Relaxed structures from a DFT study of the aqueous equilibrium [Mg(OH)(H2O)5]⁺ ⇌ [Mg(OH)2(H2O)4] + H⁺

They can include metastable forms and fragments. Learned potentials proposed many of the starting structures.

A dissolved species (11 H, 1 Mg and 6 O atoms, charge +1, singlet), relaxed in B3LYP-D4 in a continuum of water:
18
pbc="F F F"
Mg -0.004 -0.225 -0.069
O 2.104 0.025 -0.151
O 0.009 1.847 0.417
O -2.119 -0.091 0.126
O 0.163 -2.117 -0.553
O 0.042 -0.58 2.03
O -0.281 0.438 -2.069
H 2.485 0.783 -0.62
H -0.623 -2.671 -0.473
H 0.733 2.2 0.958
H -2.529 -0.545 0.879
H 0.022 1.32 -2.336
H 0.392 -1.44 2.312
H -2.658 -0.33 -0.644
H 0.01 -0.162 -2.774
H -0.801 2.221 0.796
H 0.445 0.072 2.624
H 2.61 -0.746 -0.451

A dissolved species (9 H, 1 Mg and 5 O atoms, charge +1, singlet), relaxed in B3LYP-D4 in a continuum of water:
15
pbc="F F F"
Mg -0.205 -0.192 0.135
O 1.347 0.278 1.386
O 0.186 0.5 -1.756
O -1.767 -1.203 0.602
O -0.967 1.703 0.607
O 0.869 -1.925 -0.335
H 1.276 0.938 2.093
H 1.991 -0.381 1.689
H -0.231 1.293 -2.126
H 0.397 -0.078 -2.506
H -2.549 -0.734 0.919
H -1.914 1.87 0.48
H -0.518 2.516 0.325
H 0.381 -2.688 -0.684
H 1.702 -1.897 -0.832

A dissolved species (7 H, 1 Mg and 4 O atoms, charge +1, singlet), relaxed in B3LYP-D4 in a continuum of water:
12
pbc="F F F"
Mg -0.244 0.057 0.281
O -1.6 0.159 1.587
O 0.664 -1.732 0.154
O -0.564 0.446 -1.668
O 1.188 1.405 0.685
H 0.32 -2.533 0.581
H -2.505 -0.111 1.388
H 2.08 1.367 0.302
H -0.997 -0.188 -2.262
H 1.181 -2.027 -0.613
H 1.28 1.826 1.555
H -0.802 1.33 -1.991

A dissolved species (11 H, 1 Mg and 6 O atoms, charge +1, singlet), relaxed in B3LYP-D4 in a continuum of water:
18
pbc="F F F"
Mg 0.08 0.198 0.116
O 1.175 1.524 1.056
O 1.114 -1.475 0.927
O -1.408 -0.156 1.593
O 1.343 0.318 -1.588
O -1.263 1.632 -0.704
O -1.005 -1.208 -1.057
H 0.86 1.851 1.908
H -0.939 2.546 -0.735
H 2.012 -1.316 1.258
H -1.542 -1.868 -0.592
H 1.659 -0.492 -2.019
H -2.047 0.554 1.764
H 1.161 -2.309 0.435
H -0.564 -1.69 -1.775
H 2.131 0.875 -1.48
H -1.656 1.468 -1.576
H -1.112 -0.452 2.468

A dissolved species with 12 outer waters (35 H, 1 Mg and 18 O atoms, charge +1, singlet), relaxed in B3LYP-D4 in a continuum of water:
54
pbc="F F F"
Mg -0.024 -0.121 0.054
O 2.035 0.181 -0.32
O -0.211 1.991 0.222
O -2.098 -0.246 0.41
O 0.212 -2.141 -0.045
O 0.361 -0.144 2.147
O -0.434 0.033 -2.055
H 2.358 0.951 -0.84
H -0.402 -2.581 -0.656
H 0.578 2.461 0.584
H -2.392 -0.798 1.173
H -0.259 0.929 -2.418
H 0.373 -1.063 2.493
H -2.607 -0.555 -0.368
H 0.07 -0.609 -2.615
H -0.984 2.31 0.76
H 1.187 0.31 2.46
H 2.445 -0.622 -0.706
O 2.145 3.202 0.989
H 2.525 3.105 0.084
H 2.171 4.148 1.195
O -0.229 -2.812 2.384
H 0.187 -3.645 2.647
H -0.04 -2.673 1.382
O 2.507 1.292 2.936
H 2.49 1.998 2.247
H 3.355 0.839 2.814
O -1.395 -3.378 -2.366
H -2.058 -2.659 -2.328
H -0.638 -2.972 -2.837
O 2.73 2.529 -1.596
H 1.89 2.723 -2.074
H 3.453 2.681 -2.222
O -2.954 -1.014 -2.112
H -2.128 -0.508 -2.3
H -3.643 -0.635 -2.678
O -2.252 2.832 1.798
H -2.226 2.099 2.466
H -3.11 2.743 1.357
O -2.708 -1.753 2.632
H -3.438 -2.389 2.594
H -1.873 -2.287 2.629
O 0.119 2.718 -2.389
H -0.405 3.428 -2.788
H -0.151 2.665 -1.44
O 0.851 -1.958 -3.4
H 1.579 -2.187 -2.768
H 1.257 -1.881 -4.276
O -1.835 0.794 3.572
H -0.992 0.541 3.129
H -2.389 0.004 3.414
O 2.444 -2.365 -1.265
H 2.985 -3.119 -0.99
H 1.57 -2.393 -0.716

A dissolved species with 12 outer waters (35 H, 1 Mg and 18 O atoms, charge +1, singlet), relaxed in B3LYP-D4 in a continuum of water:
54
pbc="F F F"
Mg -0.364 -0.534 -0.054
O 1.754 -0.146 -0.229
O -0.521 1.421 0.777
O -2.463 -0.781 0.174
O -0.147 -2.37 -0.911
O -0.052 -1.314 1.897
O -0.66 0.404 -1.952
H 1.938 0.479 -0.97
H -0.628 -3.066 -0.442
H -0.246 1.442 1.724
H -2.675 -1.498 0.815
H 0.142 0.904 -2.236
H 0.713 -1.945 1.984
H -2.968 -0.967 -0.659
H -0.809 -0.304 -2.625
H -1.459 1.738 0.756
H 0.103 -0.611 2.568
H 2.204 -0.994 -0.461
O 0.54 0.992 3.269
H 1.491 1.04 3.005
H 0.462 1.401 4.143
O 1.696 1.744 -2.202
H 1.521 2.53 -1.614
H 2.261 2.043 -2.929
O -1.273 -1.937 -3.187
H -0.801 -2.244 -2.334
H -0.867 -2.403 -3.931
O -3.719 -1.03 -2.237
H -2.945 -1.404 -2.716
H -3.66 -0.065 -2.394
O 2.362 -2.75 -0.641
H 2.785 -3.245 -1.357
H 1.351 -2.714 -0.833
O 2.017 -3.055 2.034
H 2.77 -2.7 2.529
H 2.297 -3.039 1.085
O -3.046 1.746 -2.228
H -2.123 1.397 -2.19
H -3.055 2.404 -2.939
O -2.441 -2.688 2.149
H -2.923 -2.481 2.963
H -1.556 -2.267 2.255
O 0.982 3.525 -0.34
H 0.424 2.832 0.08
H 1.751 3.626 0.269
O -3.209 1.888 0.556
H -3.253 2.061 -0.41
H -3.185 0.907 0.587
O 2.93 0.96 1.987
H 3.692 0.432 2.268
H 2.564 0.51 1.184
O 3.144 3.635 1.399
H 3.177 2.673 1.62
H 3.978 3.817 0.941

A dissolved species with 12 outer waters (35 H, 1 Mg and 18 O atoms, charge +1, singlet), relaxed in B3LYP-D4 in a continuum of water:
54
pbc="F F F"
Mg 0.468 -0.006 -0.175
O 2.501 0.742 -0.018
O -0.008 1.983 0.459
O -1.551 -0.486 -0.362
O 1.122 -1.859 -0.688
O 0.524 -0.561 1.852
O 0.378 0.726 -2.172
H 2.637 1.495 -0.621
H 0.767 -2.19 -1.524
H 0.575 2.235 1.212
H -2.115 -0.729 0.412
H 0.895 1.556 -2.246
H 0.462 -1.536 1.948
H -2.071 0.124 -0.928
H 0.693 0.12 -2.899
H -0.932 2.156 0.762
H -0.164 -0.171 2.441
H 3.129 0.032 -0.3
O 2.033 2.298 2.291
H 2.517 3.137 2.257
H 2.47 1.726 1.627
O 3.871 -1.409 -3.638
H 4.416 -0.638 -3.858
H 3.884 -1.462 -2.647
O -2.338 1.331 -2.306
H -2.478 2.224 -1.957
H -1.361 1.244 -2.396
O -2.221 -3.801 1.706
H -2.31 -4.316 2.522
H -1.244 -3.68 1.58
O -4.554 0.814 0.663
H -4.189 -0.012 1.054
H -5.394 0.965 1.122
O 1.679 3.059 -1.512
H 1.672 3.953 -1.883
H 0.982 3.039 -0.823
O 0.42 -3.27 1.346
H 1.109 -3.91 1.577
H 0.718 -2.816 0.476
O 3.644 -1.533 -0.938
H 2.648 -1.78 -0.837
H 4.15 -2.161 -0.402
O -1.524 0.545 3.301
H -1.868 1.323 2.799
H -1.505 0.804 4.234
O -2.496 2.387 1.504
H -3.297 1.904 1.172
H -2.785 3.289 1.707
O -3.064 -1.214 1.794
H -2.812 -2.171 1.841
H -2.56 -0.75 2.496
O 1.207 -0.977 -4.073
H 2.185 -1.117 -3.976
H 1.083 -0.66 -4.98

A dissolved species (8 H, 1 Mg and 5 O atoms, singlet), relaxed in B3LYP-D4 in a continuum of water:
14
pbc="F F F"
Mg 0.366 -0.096 -0.174
O -0.098 1.39 -1.645
O -1.361 0.53 0.82
O 0.084 -1.465 -1.522
O 1.975 0.816 0.42
O 0.628 -1.507 1.416
H -0.84 1.239 -2.251
H -0.158 2.325 -1.392
H -2.073 0.976 0.335
H -1.798 -0.053 1.461
H 0.221 -2.385 -1.262
H 2.241 1.607 -0.066
H 0.847 -1.177 2.302
H -0.035 -2.2 1.556

A dissolved species (10 H, 1 Mg and 6 O atoms, singlet), relaxed in B3LYP-D4 in a continuum of water:
17
pbc="F F F"
Mg 0.049 -0.102 0.133
O 1.357 1.03 1.376
O 1.413 -0.109 -1.531
O -1.566 -0.905 -1.272
O -0.808 1.504 -0.737
O 0.763 -1.8 0.824
O -1.436 -0.072 1.697
H 1.614 1.915 1.073
H -1.381 2.067 -0.201
H 0.719 -2.577 0.252
H -1.627 -0.937 2.093
H 2.284 -0.513 -1.391
H -1.266 -1.245 -2.129
H -1.583 0.09 -1.364
H 2.183 0.603 1.651
H 1.589 0.738 -1.971
H -2.302 0.316 1.497

A dissolved species (6 H, 1 Mg and 4 O atoms, singlet), relaxed in B3LYP-D4 in a continuum of water:
11
pbc="F F F"
Mg 0.127 -0.102 -0.515
O 0.969 -0.604 1.28
O -0.444 -1.709 -1.372
O 1.256 1.174 -1.376
O -1.63 0.815 -0.022
H 0.606 -1.307 1.842
H 0.196 -2.413 -1.538
H 1.558 1.96 -0.903
H -1.667 1.755 0.217
H 1.344 0.057 1.884
H -2.316 0.375 0.505

A dissolved species (10 H, 1 Mg and 6 O atoms, singlet), relaxed in B3LYP-D4 in a continuum of water:
17
pbc="F F F"
Mg 0.329 -0.014 0.051
O -1.157 1.635 -0.072
O 0.472 0.281 -2.063
O -1.227 -1.555 -0.303
O 1.396 -1.686 -0.144
O 1.389 1.59 0.577
O -0.19 -0.294 2.107
H -0.255 0.724 -2.527
H -1.054 -0.675 2.33
H 1.828 -2.048 0.641
H 2.061 1.922 -0.032
H -0.403 -2.102 -0.354
H -0.348 2.122 0.23
H -0.091 0.476 2.688
H 0.679 -0.503 -2.596
H -1.8 1.718 0.649
H -1.626 -1.594 -1.185

A dissolved species with 12 outer waters (32 H, 1 Mg and 17 O atoms, singlet), relaxed in B3LYP-D4 in a continuum of water:
50
pbc="F F F"
Mg 0.368 0.15 0.029
O 0.117 2.102 -0.719
O -1.505 0.382 0.843
O 0.515 -0.665 -1.773
O 2.033 0.675 0.959
O 0.326 -1.763 0.982
H -0.592 2.21 -1.393
H 0.944 2.461 -1.127
H -2.167 1.049 0.53
H -1.995 -0.459 0.984
H 0.767 -1.602 -1.732
H 2.543 1.331 0.464
H 0.715 -1.873 1.897
H -0.595 -2.105 1.035
O 2.435 0.463 -3.142
H 2.137 0.529 -4.061
H 1.673 0.013 -2.641
O -3.35 2.136 -0.104
H -2.964 2.249 -1.006
H -3.295 3.012 0.308
O 0.086 0.054 4.636
H 0.426 0.807 4.083
H 0.365 0.258 5.541
O 2.501 2.821 -1.822
H 2.538 2.001 -2.386
H 2.5 3.562 -2.446
O 1.076 2 3.026
H 1.452 1.515 2.221
H 0.375 2.567 2.672
O 3.661 -0.824 2.338
H 3.066 -0.214 1.786
H 4.156 -0.236 2.927
O -2.013 2.12 -2.482
H -2.119 2.667 -3.274
H -1.962 1.174 -2.788
O 1.48 -3.425 -0.917
H 1.094 -2.915 -0.168
H 0.853 -4.147 -1.071
O -2.39 -2.208 0.899
H -2.989 -2.679 1.496
H -2.757 -2.313 -0.019
O -1.72 -0.504 -2.993
H -1.586 -0.75 -3.92
H -0.796 -0.596 -2.534
O 1.437 -2.016 3.404
H 0.977 -1.309 3.918
H 2.304 -1.617 3.145
O -3.238 -2.342 -1.666
H -2.722 -1.663 -2.175
H -4.166 -2.082 -1.766

A dissolved species with 12 outer waters (32 H, 1 Mg and 17 O atoms, singlet), relaxed in B3LYP-D4 in a continuum of water:
50
pbc="F F F"
Mg -0.101 -0.365 0.208
O -0.591 1.31 -0.998
O -1.998 -0.313 1.031
O 0.029 -1.603 -1.313
O 1.313 0.698 1.098
O 0.376 -1.89 1.63
H -1.334 1.2 -1.637
H -0.812 2.095 -0.434
H -2.751 -0.305 0.394
H -2.126 0.424 1.672
H 0.714 -2.281 -1.241
H 1.368 1.625 0.829
H 0.408 -1.518 2.528
H -0.306 -2.611 1.648
O -1.532 -3.822 1.4
H -1.882 -3.54 0.511
H -2.267 -3.686 2.016
O 0.514 0.435 3.546
H 0.92 0.604 2.626
H 1.143 0.789 4.191
O 1.353 1.589 -3.039
H 2.222 1.242 -2.726
H 0.769 1.576 -2.25
O -3.822 -0.606 -0.961
H -3.445 -0.127 -1.74
H -4.772 -0.419 -0.955
O -2.239 -2.979 -1.086
H -2.916 -2.274 -1.035
H -1.379 -2.473 -1.218
O -2.436 0.641 -2.934
H -1.687 0.134 -3.363
H -2.759 1.27 -3.595
O -1.77 1.701 2.869
H -0.953 1.297 3.268
H -2.355 1.929 3.606
O 3.806 0.579 -2.235
H 4.464 1.286 -2.167
H 3.739 0.199 -1.315
O 3.508 -0.49 0.219
H 2.699 -0.027 0.596
H 4.243 -0.292 0.837
O -1.097 3.33 0.746
H -1.386 2.834 1.549
H -1.841 3.91 0.524
O -0.241 -0.661 -3.744
H -0.115 -1.082 -2.832
H 0.374 0.104 -3.708
O 5.67 0.036 1.962
H 5.562 -0.44 2.801
H 5.717 0.97 2.22

A dissolved species with 12 outer waters (34 H, 1 Mg and 18 O atoms, singlet), relaxed in B3LYP-D4 in a continuum of water:
53
pbc="F F F"
Mg 0.312 0.108 0.213
O -1.244 1.488 -0.456
O 1.316 0.539 -1.617
O -0.937 -1.364 -0.835
O 1.626 -1.359 0.653
O 1.22 1.626 1.237
O -0.954 -0.336 1.898
H 0.714 0.964 -2.263
H -1.858 0.042 1.809
H 1.742 -1.53 1.603
H 2.17 1.722 1.043
H -0.6 -2.235 -0.573
H -0.966 2.397 -0.182
H -0.556 0.068 2.7
H 1.66 -0.256 -2.088
H -2.093 1.315 0.019
H -0.874 -1.362 -1.826
O 0.822 0.845 3.626
H 0.793 1.568 4.268
H 1.05 1.253 2.702
O -0.094 3.734 0.575
H 0.416 4.238 -0.076
H 0.516 2.962 0.867
O 1.962 -1.803 -2.943
H 2.733 -1.99 -3.498
H 1.952 -2.494 -2.222
O 1.83 -3.441 -0.832
H 1.015 -3.963 -0.787
H 1.704 -2.658 -0.177
O 4.105 1.858 0.563
H 4.101 2.399 -0.241
H 4.116 0.92 0.238
O -3.699 -1.572 -0.469
H -4.11 -1.444 -1.337
H -2.729 -1.529 -0.639
O 2.034 -1.606 3.609
H 1.394 -2.235 3.974
H 1.61 -0.721 3.723
O -0.647 -1.353 -3.541
H -1.092 -2.044 -4.054
H 0.312 -1.594 -3.518
O -0.876 1.428 -3.205
H -1.204 1.468 -2.278
H -0.939 0.481 -3.447
O -3.367 0.685 1.047
H -4.148 1.183 1.383
H -3.701 -0.087 0.533
O 4.022 -0.762 -0.174
H 3.986 -0.865 -1.136
H 3.081 -0.995 0.147
O -5.485 2.156 2.04
H -6.084 1.631 2.596
H -6.057 2.52 1.346

A dissolved species with 12 outer waters (34 H, 1 Mg and 18 O atoms, singlet), relaxed in B3LYP-D4 in a continuum of water:
53
pbc="F F F"
Mg -0.013 -0.508 -0.163
O -1.481 1.066 0.145
O -0.085 0.203 -2.213
O -1.846 -1.65 -0.461
O 1.046 -2.118 -0.797
O 1.477 0.738 0.424
O -0.071 -1.189 1.873
H -0.96 0.389 -2.589
H -0.975 -1.436 2.16
H 1.824 -2.376 -0.273
H 1.67 1.469 -0.179
H -1.647 -2.571 -0.765
H -1.229 1.964 -0.198
H 0.172 -0.425 2.44
H 0.346 -0.471 -2.807
H -1.768 1.199 1.08
H -2.462 -1.246 -1.101
O -0.681 -4.018 -1.039
H -0.67 -4.313 -1.961
H 0.084 -3.342 -0.958
O 0.666 1.334 2.858
H 1.449 1.154 3.422
H 1.002 1.242 1.909
O -2.876 -1.41 2.173
H -2.784 -0.459 2.384
H -2.707 -1.475 1.209
O -2.062 1.271 2.819
H -1.098 1.358 3.017
H -2.479 2.084 3.14
O -3.357 0.42 -1.706
H -2.803 0.711 -0.938
H -4.273 0.439 -1.392
O -0.929 3.452 -1.027
H -1.552 3.297 -1.775
H -0.044 3.271 -1.415
O 1.442 2.514 -2.147
H 0.955 1.672 -2.306
H 1.694 2.84 -3.024
O 3.605 -0.18 1.494
H 4.379 0.234 1.084
H 2.776 0.215 1.013
O 1.268 -1.812 -3.333
H 1.307 -2.008 -2.326
H 2.162 -1.536 -3.584
O 3.394 -2.827 0.86
H 3.047 -3.27 1.648
H 3.51 -1.881 1.132
O 3.112 0.638 4.054
H 3.372 0.299 3.159
H 3.067 -0.148 4.618
O -2.719 2.76 -3.063
H -2.258 2.544 -3.887
H -2.996 1.89 -2.688
